Relaxed structures: CdTe/Hg0.1875Zn0.125Cd0.6875Te on CdTe(001)

Each layer is strained to the substrate's lattice, and an alloy is one quasirandom cell.

Bulk Hg0.1875Zn0.125Cd0.6875Te, strained in its (001) plane (11 Cd, 3 Hg, 16 Te and 2 Zn atoms), relaxed in r2SCAN+rVV10:
32
Lattice="9.232 0 0 0 9.232 0 0 0 12.7955" pbc="T T T"
Hg 0.017 0.028 0.767
Hg 4.6 0.027 0.756
Cd 0.017 4.587 0.778
Cd 4.599 4.585 0.765
Te 2.31 0 2.409
Te 6.924 0.006 2.377
Te 2.302 4.617 2.428
Te 6.931 4.609 2.397
Cd 2.281 2.295 4.032
Cd 6.954 2.294 4.022
Cd 2.283 6.938 4.042
Cd 6.957 6.938 4.034
Te 4.618 2.313 5.597
Te 4.612 6.919 5.63
Te 0.001 2.205 5.696
Te 0.013 7.037 5.729
Zn 0.025 0.025 7.229
Hg 4.59 0.017 7.245
Cd 0.026 4.605 7.218
Cd 4.587 4.599 7.234
Te 7.037 0.004 8.709
Te 2.198 0.103 8.802
Te 6.925 4.615 8.797
Te 2.303 4.507 8.89
Zn 2.283 2.281 10.363
Cd 6.934 2.281 10.375
Cd 2.293 6.947 10.352
Cd 6.941 6.953 10.362
Te 0.103 2.312 11.893
Te 4.503 2.3 11.86
Te 0.003 6.916 11.987
Te 4.616 6.923 11.955

A superlattice of the two layers (41 Cd, 5 Hg, 48 Te and 2 Zn atoms), relaxed in r2SCAN:
96
Lattice="9.232 0 0 0 9.232 0 0 0 38.7773" pbc="T T T"
Cd 4.622 4.621 0.86
Cd 9.227 4.62 0.858
Cd 4.621 9.224 0.856
Cd 9.225 9.224 0.85
Te 2.307 4.619 2.477
Te 6.925 4.618 2.491
Te 2.305 9.227 2.472
Te 6.926 9.229 2.486
Cd 2.309 2.307 4.097
Cd 6.924 2.307 4.111
Cd 2.308 6.924 4.106
Cd 6.924 6.924 4.115
Te 0.004 2.307 5.731
Te 4.613 2.308 5.732
Te 0.003 6.923 5.736
Te 4.614 6.923 5.737
Cd 0.001 0 7.358
Cd 4.615 0 7.359
Cd 0.001 4.614 7.36
Cd 4.615 4.614 7.363
Te 2.308 0 8.987
Te 6.925 0 8.985
Te 2.307 4.615 8.99
Te 6.926 4.615 8.988
Cd 2.307 2.306 10.614
Cd 6.926 2.306 10.613
Cd 2.307 6.925 10.614
Cd 6.926 6.925 10.613
Te 0 2.304 12.243
Te 4.617 2.305 12.237
Te 0 6.927 12.243
Te 4.617 6.926 12.238
Cd 0.002 0 13.876
Cd 4.616 0 13.867
Cd 0.002 4.615 13.864
Cd 4.616 4.615 13.858
Te 2.313 0 15.501
Te 6.921 0 15.497
Te 2.311 4.615 15.488
Te 6.922 4.616 15.484
Cd 2.314 2.311 17.122
Cd 6.92 2.311 17.116
Cd 2.314 6.92 17.121
Cd 6.92 6.92 17.117
Te 9.23 2.323 18.735
Te 4.62 6.902 18.749
Te 9.231 6.913 18.728
Te 4.621 2.332 18.756
Hg 9.23 0.001 20.349
Hg 4.621 0 20.356
Cd 4.623 4.62 20.422
Cd 9.228 4.622 20.375
Te 2.288 4.625 22.018
Te 6.948 4.634 22.039
Te 2.306 9.227 21.974
Te 6.93 9.216 21.992
Cd 2.278 2.29 23.604
Cd 6.959 2.288 23.609
Cd 2.28 6.946 23.629
Cd 6.962 6.947 23.671
Te 4.615 2.312 25.173
Te 4.601 6.922 25.228
Te 0.006 2.203 25.278
Te 0.027 7.038 25.332
Zn 0.027 0.029 26.808
Hg 4.582 0.024 26.832
Cd 0.027 4.6 26.802
Cd 4.584 4.594 26.817
Te 7.038 0.006 28.281
Te 2.192 0.104 28.378
Te 6.925 4.615 28.377
Te 2.302 4.51 28.471
Zn 2.279 2.279 29.924
Cd 6.938 2.277 29.949
Cd 2.289 6.952 29.928
Cd 6.948 6.959 29.937
Te 4.499 2.287 31.409
Te 0.107 2.308 31.465
Te 4.615 6.938 31.517
Te 0.005 6.922 31.572
Hg 0.022 0.037 33.148
Hg 4.592 0.036 33.123
Cd 0.023 4.582 33.142
Cd 4.591 4.579 33.08
Te 6.916 0.02 34.743
Te 6.906 4.591 34.71
Te 2.315 0.004 34.799
Te 2.325 4.607 34.767
Cd 6.919 6.913 36.332
Cd 2.313 2.314 36.407
Cd 6.919 2.315 36.381
Cd 2.313 6.913 36.393
Te 4.624 2.308 38.023
Te 9.224 2.312 38.01
Te 4.633 6.921 37.999
Te 9.215 6.917 37.987
